Relaxed structures: Im-3m Mo(110) on P63/mmc Hf(10-10)

12 cells of Mo(110) on 5 of Hf(10-10), with [1-1-5] along [2-423]; the film is strained by −0.8% and −4.2% in the plane and +1.9% along its normal. The learned potential PET-MAD placed the film on the substrate, for up to three pairs of terminations. DFT then relaxed up to 6 Å on each side of the interface, with the rest of the substrate held and the rest of the film rigid, and the same atoms of each slab alone.

The interface (Hf50Mo72), relaxed in r2SCAN+rVV10:
122
Lattice="-6.3655 5.022 0 -3.1827 -10.0441 0 0 0 38.4" pbc="T T F"
Hf -6.383 -6.273 6.662
Hf -3.2 -6.273 6.662
Hf -6.383 -1.251 6.662
Hf -3.2 -1.251 6.662
Hf -6.383 3.771 6.662
Hf -7.972 -3.765 7.552
Hf -4.789 -3.765 7.552
Hf -1.606 -3.765 7.552
Hf -4.789 1.257 7.552
Hf -1.606 1.257 7.552
Hf -4.784 -6.273 9.331
Hf -7.966 -1.251 9.331
Hf -4.784 -1.251 9.331
Hf -1.601 -1.251 9.331
Hf -4.784 3.771 9.331
Hf -3.191 -8.787 10.276
Hf -6.374 -3.765 10.276
Hf -3.191 -3.765 10.276
Hf -6.374 1.257 10.276
Hf -3.191 1.257 10.276
Hf -6.365 -6.278 12.103
Hf -3.183 -6.278 12.103
Hf -6.365 -1.256 12.103
Hf -3.183 -1.256 12.103
Hf -6.365 3.767 12.103
Hf -7.957 -3.767 13.022
Hf -4.774 -3.767 13.022
Hf -1.591 -3.767 13.022
Hf -4.774 1.255 13.022
Hf -1.591 1.255 13.022
Hf -7.962 -6.267 14.914
Hf -4.777 -6.264 14.917
Hf -7.951 -1.275 14.915
Hf -4.766 -1.271 14.913
Hf -1.59 -1.259 14.893
Hf -3.224 -8.806 15.689
Hf -6.364 -3.769 15.717
Hf -3.139 -3.756 15.689
Hf -6.346 1.246 15.673
Hf -3.201 1.258 15.673
Hf -3.173 -6.286 17.699
Hf -6.475 -6.2 17.785
Hf -6.244 -1.351 17.79
Hf -3.111 -1.278 17.803
Hf -6.427 3.771 17.803
Hf -1.453 -3.853 18.24
Hf -4.77 1.247 18.224
Hf -1.721 1.325 18.24
Hf -8.159 -3.756 18.259
Hf -4.562 -3.798 18.26
Mo -6.205 -7.567 20.541
Mo -3.528 -7.545 20.543
Mo -5.421 -5.099 20.528
Mo -2.826 -5.036 20.542
Mo -7.298 -2.461 20.529
Mo -2.046 -2.49 20.498
Mo -6.515 0.008 20.54
Mo -3.822 -0.004 20.492
Mo -1.126 -0.046 20.497
Mo -5.716 2.49 20.494
Mo -8.019 -5.119 20.564
Mo -4.7 -2.44 20.566
Mo -7.157 -6.296 22.79
Mo -4.5 -6.295 22.826
Mo -9.002 -3.775 22.806
Mo -6.359 -3.781 22.833
Mo -3.715 -3.787 22.806
Mo -8.217 -1.267 22.826
Mo -5.561 -1.266 22.79
Mo -2.905 -1.266 22.768
Mo -7.428 1.242 22.79
Mo -4.768 1.241 22.793
Mo -2.107 1.24 22.79
Mo -6.63 3.749 22.768
Mo -6.225 -7.554 25.077
Mo -3.574 -7.55 25.078
Mo -8.087 -5.042 25.071
Mo -5.434 -5.041 25.075
Mo -2.777 -5.036 25.079
Mo -7.283 -2.523 25.075
Mo -4.63 -2.522 25.071
Mo -1.984 -2.526 25.06
Mo -6.492 -0.01 25.077
Mo -3.84 -0.014 25.062
Mo -1.184 -0.016 25.06
Mo -5.694 2.495 25.062
Mo -7.155 -6.292 27.352
Mo -4.502 -6.292 27.352
Mo -9.011 -3.781 27.352
Mo -6.359 -3.781 27.352
Mo -3.707 -3.781 27.352
Mo -8.216 -1.27 27.352
Mo -5.563 -1.27 27.352
Mo -2.911 -1.27 27.352
Mo -7.42 1.241 27.352
Mo -4.768 1.241 27.352
Mo -2.115 1.241 27.352
Mo -6.624 3.752 27.352
Mo -6.222 -7.549 29.614
Mo -3.57 -7.549 29.614
Mo -8.079 -5.038 29.614
Mo -5.427 -5.038 29.614
Mo -2.774 -5.038 29.614
Mo -7.283 -2.527 29.614
Mo -4.631 -2.527 29.614
Mo -1.979 -2.527 29.614
Mo -6.488 -0.016 29.614
Mo -3.835 -0.016 29.614
Mo -1.183 -0.016 29.614
Mo -5.692 2.495 29.614
Mo -7.152 -6.29 31.817
Mo -4.5 -6.29 31.817
Mo -9.008 -3.779 31.817
Mo -6.356 -3.779 31.817
Mo -3.704 -3.779 31.817
Mo -8.213 -1.268 31.817
Mo -5.56 -1.268 31.817
Mo -2.908 -1.268 31.817
Mo -7.417 1.243 31.817
Mo -4.765 1.243 31.817
Mo -2.112 1.243 31.817
Mo -6.621 3.754 31.817

The strained slab of Im-3m Mo(110) alone (Mo72), relaxed in r2SCAN+rVV10:
72
Lattice="-6.3655 5.022 0 -3.1827 -10.0441 0 0 0 25.6" pbc="T T F"
Mo -6.228 -7.553 7.142
Mo -3.575 -7.553 7.142
Mo -8.084 -5.042 7.142
Mo -5.432 -5.042 7.142
Mo -2.78 -5.042 7.142
Mo -7.289 -2.531 7.142
Mo -4.636 -2.531 7.142
Mo -1.984 -2.531 7.142
Mo -6.493 -0.02 7.142
Mo -3.841 -0.02 7.142
Mo -1.188 -0.02 7.142
Mo -5.697 2.491 7.142
Mo -7.156 -6.297 9.362
Mo -4.504 -6.297 9.362
Mo -9.013 -3.786 9.362
Mo -6.361 -3.786 9.362
Mo -3.708 -3.786 9.362
Mo -8.217 -1.275 9.362
Mo -5.565 -1.275 9.362
Mo -2.913 -1.275 9.362
Mo -7.421 1.236 9.362
Mo -4.769 1.236 9.362
Mo -2.117 1.236 9.362
Mo -6.626 3.747 9.362
Mo -6.228 -7.553 11.643
Mo -3.576 -7.553 11.643
Mo -8.084 -5.042 11.643
Mo -5.432 -5.042 11.643
Mo -2.78 -5.042 11.643
Mo -7.289 -2.531 11.643
Mo -4.636 -2.531 11.643
Mo -1.984 -2.531 11.643
Mo -6.493 -0.02 11.643
Mo -3.841 -0.02 11.643
Mo -1.188 -0.02 11.643
Mo -5.697 2.491 11.643
Mo -7.157 -6.297 13.928
Mo -4.505 -6.297 13.928
Mo -9.013 -3.786 13.928
Mo -6.361 -3.786 13.928
Mo -3.709 -3.786 13.928
Mo -8.218 -1.275 13.928
Mo -5.565 -1.275 13.928
Mo -2.913 -1.275 13.928
Mo -7.422 1.236 13.928
Mo -4.77 1.236 13.928
Mo -2.118 1.236 13.928
Mo -6.626 3.747 13.928
Mo -6.225 -7.554 16.191
Mo -3.572 -7.554 16.191
Mo -8.081 -5.043 16.191
Mo -5.429 -5.043 16.191
Mo -2.777 -5.043 16.191
Mo -7.285 -2.532 16.191
Mo -4.633 -2.532 16.191
Mo -1.981 -2.532 16.191
Mo -6.49 -0.021 16.191
Mo -3.837 -0.021 16.191
Mo -1.185 -0.021 16.191
Mo -5.694 2.49 16.191
Mo -7.154 -6.295 18.394
Mo -4.502 -6.295 18.394
Mo -9.011 -3.784 18.394
Mo -6.358 -3.784 18.394
Mo -3.706 -3.784 18.394
Mo -8.215 -1.273 18.394
Mo -5.563 -1.273 18.394
Mo -2.91 -1.273 18.394
Mo -7.419 1.238 18.394
Mo -4.767 1.238 18.394
Mo -2.115 1.238 18.394
Mo -6.624 3.749 18.394
